Relaxed structures: amorphous Ti29Bi21La19Te31 oxide

A learned potential made each cell by melting and quenching, and DFT then relaxed it at 0 K.

A cell of the glass, with its volume free (Bi7La7O63Te11Ti10), relaxed in r2SCAN+rVV10:
98
Lattice="11.4441 0 0 0 11.4441 0 0 0 11.4441" pbc="T T T"
O 6.883 10.32 0.199
O 11.086 0.795 0.444
O 1.413 10.021 0.817
O 4.119 0.099 0.947
O 3.578 6.474 0.94
O 0.562 4.254 1.154
Te 10.88 10.617 1.257
O 5.124 3.103 1.444
O 4.857 8.943 1.447
O 8.186 5.106 1.579
Te 8.083 1.369 1.81
La 2.763 4.318 1.783
La 7.452 8.773 2.055
O 9.061 11.249 2.316
O 6.478 0.609 2.371
Ti 4.556 1.406 2.444
O 2.811 1.973 2.395
Ti 4.336 7.081 2.558
O 6.156 6.99 2.796
O 0.203 10.91 2.966
La 6.428 4.593 3.143
La 2.518 10.022 3.187
O 8.202 2.476 3.331
O 4.169 5.356 3.279
O 9.022 7.705 3.485
O 4.338 11.359 3.537
O 3.151 7.921 3.617
Te 0.713 1.721 3.691
O 5.218 2.381 3.955
Te 9.778 5.978 4.062
O 6.973 9.588 4.147
O 1.278 3.335 4.557
O 1.83 0.559 4.733
O 8.045 5.494 4.696
Bi 5.985 11.306 4.868
O 10.764 1.531 5.044
O 0.936 9.13 5.058
O 10.21 4.27 5.32
Te 4.132 3.246 5.437
Bi 10.355 10.726 5.435
O 5.87 4.069 5.669
O 10.219 6.88 5.671
La 7.806 8.032 5.678
La 8.399 2.854 5.805
O 4.259 10.131 5.76
Te 1.382 7.521 5.863
Ti 0.224 3.486 6.198
O 5.47 7.543 6.235
O 8.611 0.44 6.429
O 4.412 1.7 6.543
O 2.839 8.152 6.931
O 6.725 9.957 6.895
Bi 2.276 0.362 6.956
O 9.415 9.326 7.009
O 3.746 4.361 7.07
O 0.8 4.928 7.073
O 1.156 2.121 7.201
Te 4.62 8.927 7.166
O 0.135 10.788 7.216
O 10.255 3.024 7.524
O 0.403 7.716 7.521
O 7.894 4.324 7.613
Bi 5.734 5.345 7.59
O 7.012 1.8 7.833
La 10.019 5.686 8.021
Te 7.514 11.344 8.013
O 7.564 7.022 8.169
Ti 10.801 9.049 8.206
Ti 5.041 1.762 8.593
O 5.561 11.427 8.557
Bi 10.867 1.398 8.779
O 3.171 2.019 8.798
Bi 2.355 4.291 8.791
O 5.719 3.556 9.012
Ti 7.81 3.288 9.247
O 3.875 5.956 9.193
O 9.731 7.895 9.214
Te 7.739 8.225 9.609
O 8.965 1.985 9.662
O 2.496 11.041 9.693
O 0.089 9.716 9.779
O 8.745 4.867 9.929
O 0.033 5.245 9.977
O 0.617 2.685 10.126
O 5.712 7.975 10.079
O 2.952 8.254 10.414
O 4.996 1.678 10.498
Ti 1.751 9.605 10.491
Ti 4.278 6.91 10.636
Bi 2.726 1.415 10.912
O 3.374 3.807 10.963
O 7.188 3.386 11.084
Ti 5.268 3.511 11.087
Te 10.909 3.904 11.148
O 5.745 5.447 11.228
O 8.004 7.265 11.232
Ti 7.63 5.334 11.398
Te 5.043 10.131 11.4

A cell of the glass, with its volume free (Bi8La6O63Te11Ti10), relaxed in r2SCAN+rVV10:
98
Lattice="11.3869 0 0 0 11.3869 0 0 0 11.3869" pbc="T T T"
Te 3.442 3.678 0.323
O 5.245 4.146 0.342
O 5.835 7.43 0.436
O 3.132 10.389 0.396
O 8.374 9.056 0.48
Ti 9.976 8.149 0.582
Ti 4.689 8.935 0.77
O 9.363 6.426 0.885
O 0.389 7.177 0.999
O 11.304 9.785 1.075
Ti 10.95 5.384 1.19
O 3.025 7.667 1.194
Te 2.468 0.297 1.652
Te 8.608 1.008 1.712
Bi 7.762 4.548 1.73
O 7.232 2.338 1.769
O 1.3 5.195 2.03
O 3.19 3.29 2.127
O 9.811 4.139 2.216
O 5.341 9.356 2.377
O 7.781 10.893 2.527
Ti 2.029 6.929 2.591
O 9.798 8.472 2.649
Bi 7.528 8.598 2.629
O 3.95 0.557 2.718
O 0.531 2.546 2.796
O 1.951 10.223 2.78
Te 11.319 9.681 2.975
O 4.593 5.128 3.433
O 0.797 8.024 3.443
Ti 1.636 3.908 3.483
O 8.975 1.367 3.699
O 3.585 7.745 3.699
Bi 4.922 2.99 3.778
O 7.112 4.198 3.85
Ti 10.545 2.692 4.051
O 2.125 5.81 4.198
La 4.171 10.143 4.332
Ti 7.776 11.349 4.549
O 6.056 0.454 4.649
O 2.783 2.807 4.551
O 0.185 4.231 4.586
O 7.858 9.494 4.652
O 8.938 6.314 4.826
Te 4.268 6.366 4.808
O 6.035 7.129 4.803
Ti 8.11 4.787 5.242
O 11.227 1.599 5.253
La 11.26 6.595 5.333
O 2.037 11.127 5.312
O 9.274 3.454 5.48
O 5.085 3.275 6.04
O 0.505 8.765 5.989
Bi 1.957 1.685 6.244
O 8.216 0.389 6.281
O 3.213 8.91 6.369
La 7.526 7.875 6.484
O 5.818 9.744 6.557
Ti 1.52 9.952 6.671
La 5.956 1.178 7.016
O 7.679 5.273 7.039
Bi 9.657 1.787 7.124
O 2.609 4.211 7.099
O 3.679 0.528 7.256
O 9.798 7.733 7.287
O 0.163 11.29 7.383
O 0.301 5.767 7.485
Te 4.48 4.376 7.614
O 5.016 7.29 7.651
Te 4.5 9.091 7.74
O 7.643 2.626 8.111
O 1.883 9.893 8.641
O 4.68 2.875 8.726
O 9.879 3.665 8.726
Te 1.502 4.895 8.748
Ti 10.531 7.032 8.736
Te 8.084 4.471 8.823
O 5.948 0.385 9.186
O 9.876 0.8 9.239
O 3.333 5.319 9.208
O 6.786 8.135 9.249
O 9.184 6.03 9.309
Te 0.087 11.026 9.271
La 3.564 0.189 9.574
O 1.053 6.611 9.571
O 1.219 1.064 9.765
Te 5.497 6.935 9.98
O 3.977 8.084 10.13
Bi 7.49 10.153 10.124
O 10.513 8.282 10.166
La 6.351 2.218 10.595
Bi 10.316 2.665 10.653
Bi 1.675 8.256 10.891
O 8.38 3.542 10.967
O 11.332 4.537 11.096
O 5.62 10.066 11.104
O 3.849 1.853 11.315
O 7.799 0.549 11.384

A cell of the glass, with its volume free (Bi7La7O65Te11Ti11), relaxed in r2SCAN+rVV10:
101
Lattice="11.3824 0 0 0 11.3824 0 0 0 11.3824" pbc="T T T"
La 1.94 3.473 0.235
O 9.463 5.411 0.267
O 9.609 0.587 0.67
O 6.986 10.684 0.666
Ti 7.975 6.323 0.937
Te 5.716 3.22 1.049
La 9.406 3.225 1.046
O 9.085 7.758 1.027
O 7.046 4.514 1.114
O 6.266 7.432 1.065
O 7.276 1.931 1.245
O 4.035 4.651 1.254
O 2.551 7.334 1.374
O 3.257 1.786 1.517
Ti 7.988 0.242 1.757
O 0.257 2.517 1.813
Bi 10.952 7.023 1.899
O 1.444 4.92 2.05
Bi 4.774 10.784 2.145
Bi 11.125 0.51 2.352
Ti 3.065 5.461 2.573
O 9.248 10.275 2.572
O 4.463 8.733 2.666
O 2.597 10.571 2.75
O 0.6 8.807 2.802
O 5.368 2.857 2.885
O 7.636 6.27 2.931
Ti 5.901 7.498 2.872
Ti 2.395 8.68 2.919
O 9.338 1.632 3.019
O 10.133 4.89 3.092
Ti 3.459 2.127 3.243
O 7.017 11.174 3.49
O 4.748 6.275 3.677
O 3.141 3.948 3.816
O 6.867 8.634 3.823
O 2.293 6.859 3.851
O 9.908 7.42 3.925
O 7.894 3.902 4.034
O 1.836 1.554 4.071
O 4.225 0.691 4.197
Te 8.337 9.891 4.192
La 0.641 3.701 4.258
Te 8.891 5.705 4.299
Ti 8.551 2.252 4.665
Ti 2.445 11.112 4.703
O 2.51 9.149 4.782
La 5.614 4.264 4.915
O 8.774 0.311 5.227
O 0.607 10.918 5.157
Ti 3.527 7.021 5.33
La 0.197 8.389 5.346
O 10.043 2.717 5.503
O 0.184 5.702 5.707
O 6.952 2.251 5.776
O 6.726 6.167 5.782
O 3.77 5.52 6.147
O 4.736 8.217 6.122
La 6.119 0.266 6.438
O 3.348 11.059 6.418
O 7.047 9.452 6.49
Bi 10.477 0.436 6.588
O 1.529 3.302 6.604
O 2.097 7.395 6.678
O 10.107 9.644 6.721
Ti 6.549 7.578 6.821
O 5.146 3.775 7.267
Te 0.901 5.904 7.421
Te 2.713 2.309 7.642
Bi 3.394 9.324 7.642
O 8.239 7.596 7.672
Ti 8.569 9.465 7.666
O 8.261 11.362 7.799
O 11.22 7.363 7.873
O 1.145 1.343 8.29
Te 6.695 3.334 8.305
O 5.66 7.223 8.454
O 6.099 1.586 8.579
O 10.406 4.961 8.629
Bi 4.137 5.332 8.727
O 1.401 9.973 8.738
O 5.143 10.418 8.719
Te 10.31 3.102 8.894
O 2.762 3.481 9.118
O 10.559 0.202 9.237
O 8.768 9.361 9.545
O 3.171 0.798 9.618
O 5.767 4.194 9.732
Te 1.02 0.067 9.763
La 9.743 7.124 9.764
O 8.688 2.832 9.855
Bi 8.509 0.092 10.036
Te 4.82 0.13 10.24
O 2.012 5.722 10.414
O 7.424 6.596 10.422
Te 5.969 7.818 10.411
O 11.28 2.997 10.486
O 4.445 6.748 10.634
Te 2.202 7.518 10.891
O 0.323 7.795 11.134
O 4.054 10.194 11.363

A cell of the glass, with its volume free (Bi7La7O63Te11Ti10), relaxed in r2SCAN+rVV10:
98
Lattice="11.6141 0 0 0 11.6141 0 0 0 11.6141" pbc="T T T"
O 11.236 3.53 0.019
La 3.864 7.115 0.047
Bi 3.558 3.522 0.414
O 4.992 1.18 0.616
Te 6.736 4.499 0.634
La 3.037 11.2 0.55
O 2.918 5.365 1.284
O 8.887 3.922 1.375
O 5.814 7.175 1.772
O 2.977 8.681 1.808
O 0.86 0.003 2.029
O 5.64 3.734 2.027
O 8.55 6.586 2.019
Te 9.273 0.163 2.133
O 3.042 1.605 2.31
Te 1.147 1.853 2.325
O 4.807 10.634 2.289
Ti 9.443 5.005 2.703
Bi 5.408 1.146 2.773
O 7.592 0.535 2.86
O 10.196 1.601 2.878
Te 7.237 7.629 2.897
Bi 1.515 5.787 3.024
O 11.117 4.569 3.171
Te 3.975 9.208 3.3
O 9.766 10.53 3.444
O 2.662 4.118 3.709
Bi 4.846 4.803 4.01
O 2.738 10.386 4.017
O 8.549 4.346 4.122
O 3.343 6.774 4.12
O 1 1.66 4.255
O 6.76 6.508 4.329
La 0.489 10.817 4.413
O 11.577 8.495 4.507
O 9.337 6.835 4.605
O 4.922 2.724 4.816
La 10.288 2.803 5.018
O 1.089 5.952 5.266
O 6.014 0.299 5.431
Te 10.122 8.208 5.588
La 2.553 2.788 5.718
Ti 8.105 5.5 5.655
Bi 8.487 11.356 5.673
O 10.574 0.514 5.874
O 8.209 1.864 5.851
Ti 2.756 6.64 5.854
O 6.711 4.468 6.093
O 3.775 4.922 6.13
O 2.45 8.415 6.106
O 6.152 9.246 6.186
O 0.415 3.608 6.434
Te 4.79 10.796 6.406
Bi 6.238 2.33 6.507
O 9.634 4.923 6.599
Ti 0.167 5.35 6.843
O 0.919 10.42 6.931
O 3.677 0.962 6.986
O 10.886 7.234 7.014
O 4.617 6.918 7.091
O 7.707 6.855 7.16
Ti 6.15 7.88 7.354
O 1.812 6.086 7.562
Te 1.753 8.978 7.806
O 8.982 10.921 7.759
O 3.35 3.45 8.032
Te 4.537 4.984 7.986
O 5.666 11.143 8.034
O 3.445 9.741 8.095
La 11.123 0.284 8.258
Ti 3.403 1.509 8.73
O 1.531 1.71 8.804
O 11.501 5.212 8.786
La 9.363 6.094 8.854
O 5.945 8.572 9.019
O 3.59 5.934 9.337
O 5.017 2.21 9.544
Ti 1.62 5.722 9.466
O 0.743 10.076 9.65
Ti 4.725 10.068 9.584
Bi 7.98 10.469 9.595
O 10.672 2.119 9.65
O 3.525 0.081 9.863
O 7.769 0.922 9.928
O 10.122 8.095 9.858
O 8.877 4.315 10.228
Ti 0.811 2.656 10.368
O 1.99 4.1 10.411
O 1.505 7.051 10.572
O 10.019 10.734 10.635
Ti 6.078 1.294 10.673
O 5.925 10.923 10.685
O 3.737 9.255 10.839
Te 11.179 9.251 10.864
Te 9.522 2.829 11.184
O 5.154 4.898 11.219
O 1.665 1.626 11.549
O 6.974 2.793 11.514

A cell of the glass, with its volume free (Bi8La6O63Te11Ti10), relaxed in r2SCAN+rVV10:
98
Lattice="11.4617 0 0 0 11.4617 0 0 0 11.4617" pbc="T T T"
O 10.939 11.291 0.09
Te 8.684 10.721 0.265
O 4.712 10.032 0.395
O 0.766 8.974 0.474
Ti 5.343 0.443 0.658
O 0.52 2.253 0.811
O 2.629 3.89 0.796
O 9.029 1.116 0.885
Ti 2.494 2.05 0.945
O 5.343 7.524 1.048
O 8.298 4.001 1.246
O 1.87 0.092 1.306
O 6.241 2.045 1.251
O 7.039 10.857 1.265
Bi 2.622 7.924 1.375
Te 6.711 6.341 1.619
Ti 10.963 1.001 1.666
Bi 10.923 4.262 1.705
O 9.467 10.059 1.825
Ti 8.064 2.463 1.927
O 7.774 7.774 2.282
O 4.803 0.269 2.43
O 2.676 6.089 2.491
O 3.143 2.247 2.629
O 9.982 2.527 2.669
Ti 2.698 4.349 2.817
La 5.736 9.365 2.815
Bi 10.069 8.094 2.862
Ti 5.226 2.264 2.987
O 4.877 4.093 2.97
O 9.886 5.667 2.982
O 1.101 8.357 3.141
O 0.952 3.901 3.184
O 0.08 0.519 3.302
O 7.116 2.405 3.582
O 5.75 6.62 3.702
O 3.581 9.275 3.694
La 2.609 0.124 3.77
Te 8.676 11.255 3.943
Te 8.502 5.411 4.419
O 9.633 9.666 4.433
O 7.031 10.518 4.469
Ti 4.928 5.268 4.629
O 4.809 1.694 4.691
O 3.15 4.555 4.686
O 9.233 7.172 4.784
Te 2.106 8.284 4.757
La 11.097 2.311 5.074
O 1.92 1.676 5.303
O 9.68 4.294 5.334
O 1.742 10.031 5.435
O 9.075 0.73 5.522
O 5.948 4.139 5.689
O 0.336 7.903 5.683
Bi 6.587 2.01 5.83
O 0.808 4.093 6.178
O 4.43 6.302 6.22
Bi 2.692 3.238 6.415
O 7.895 5.975 6.366
Bi 7.889 8.144 6.442
Bi 11.043 9.846 6.43
La 10.973 5.842 6.781
O 5.337 0.655 7.284
O 0.031 1.128 7.35
O 9.707 8.388 7.428
Ti 3.29 6.914 7.57
O 3.281 8.723 7.606
Bi 6.197 5.457 7.81
O 1.648 6.277 8.046
O 10.472 3.847 8.282
O 0.771 9.481 8.272
O 7.335 1.896 8.437
O 7.096 7.437 8.425
Te 2.493 10.328 8.379
Te 6.512 11.428 8.558
O 1.763 2.88 8.827
O 4.223 6.282 8.942
O 5.009 10.184 9.046
Te 0.234 1.809 9.051
O 7.748 4.411 9.103
O 9.638 6.318 9.165
O 5.17 3.607 9.449
O 1.357 0.335 9.723
Te 9.864 4.568 9.887
Te 6.815 2.942 9.986
Ti 8.219 7.585 10.031
La 0.315 7.664 9.983
La 2.674 4.79 10.088
O 2.546 9.621 10.138
O 6.213 0.674 10.317
O 0.15 5.179 10.449
Te 5.108 8.83 10.448
O 6.991 9.051 10.533
O 9.586 8.525 10.665
O 2.175 6.768 11.115
O 7.603 6.444 11.29
Ti 1.187 10.659 11.365
O 3.86 1.38 11.456

A cell of the glass, with its volume free (Bi7La7O63Te11Ti10), relaxed in r2SCAN+rVV10:
98
Lattice="11.4871 0 0 0 11.4871 0 0 0 11.4871" pbc="T T T"
O 10.305 1.694 0.349
O 8.979 4.176 0.301
La 11.37 5.19 0.294
La 9.376 8.544 0.321
O 3.36 11.032 0.307
Ti 2.908 7.429 0.66
O 6.427 5.971 0.861
O 3.663 5.715 1
O 8.956 10.845 1.021
O 7.096 8.506 1.078
Ti 10.744 11.272 1.316
O 1.913 3.803 1.378
O 1.233 0.401 1.519
Te 9.148 2.661 1.465
O 10.179 6.782 1.615
O 11.052 9.525 1.707
O 2.476 8.919 1.844
O 4.942 3.639 1.875
O 1.461 6.572 1.893
O 5.095 10.029 2.079
O 10.615 3.657 2.212
Te 3.315 10.572 2.164
Ti 5.408 5.569 2.368
O 6.053 1.183 2.63
Ti 2.32 5.152 2.621
Ti 6.222 8.636 2.72
O 4.972 7.379 2.945
O 10.397 0.725 2.953
La 0.952 2.208 3.017
Bi 8.829 5.696 3.152
O 3.356 1.86 3.3
La 0.207 8.082 3.335
Bi 8.079 11.353 3.313
Te 5.091 2.543 3.419
O 7.722 7.561 3.404
O 6.587 4.942 3.484
O 3.799 5.329 3.738
O 1.128 4.672 3.884
O 6.687 9.746 4.237
O 9.415 9.956 4.4
O 9.977 6.884 4.626
O 0.679 10.032 4.646
O 2.4 7.996 4.781
O 8.961 4.047 5.017
O 8.25 1.174 5.114
Ti 3.749 6.767 5.057
O 0.215 2.341 5.225
Bi 8.305 8.363 5.27
O 3.495 10.502 5.478
La 10.625 0.257 5.639
Bi 11.217 4.342 5.638
O 5.318 7.358 5.833
Ti 1.86 9.554 5.88
Te 5.079 11.347 5.928
Ti 8.251 2.747 6.022
O 3.166 5.913 6.478
O 4.207 1.344 6.906
O 6.578 2.921 6.91
Te 4.713 3.216 7.045
O 1.075 11.069 6.971
O 9.59 2.44 7.163
O 1.264 8.515 7.264
O 5.458 10.405 7.439
O 9.593 10.701 7.546
O 0.855 4.554 7.62
Te 5.496 6.627 7.709
O 7.202 7.419 7.804
O 4.171 7.839 8.342
La 1.888 6.679 8.419
Te 8.097 9.878 8.486
Te 0.335 10.622 8.692
O 11.381 1.012 8.772
O 4.512 3.403 8.846
Te 1.339 3.15 8.89
Te 9.174 6.458 8.862
O 8.531 4.602 8.967
O 9.324 8.712 9.322
Bi 9.578 2.096 9.394
O 2.11 10.906 9.461
La 4.321 9.965 9.56
O 11.209 3.465 9.814
O 5.69 6.234 9.803
O 10.783 6.458 9.901
O 8.284 11.27 9.855
O 5.567 0.442 10.035
O 2.056 4.604 9.991
O 6.602 9.083 10.016
O 8.162 6.644 10.509
Bi 7.053 4.581 10.643
O 2.042 2.042 10.707
O 1.917 7.387 10.735
O 0.026 10.992 10.967
Ti 6.178 7.609 11.058
Ti 1.686 0.319 11.194
Te 6.915 0.181 11.281
O 7.551 1.954 11.34
Bi 3.527 3.669 11.366
O 4.476 8.206 11.389
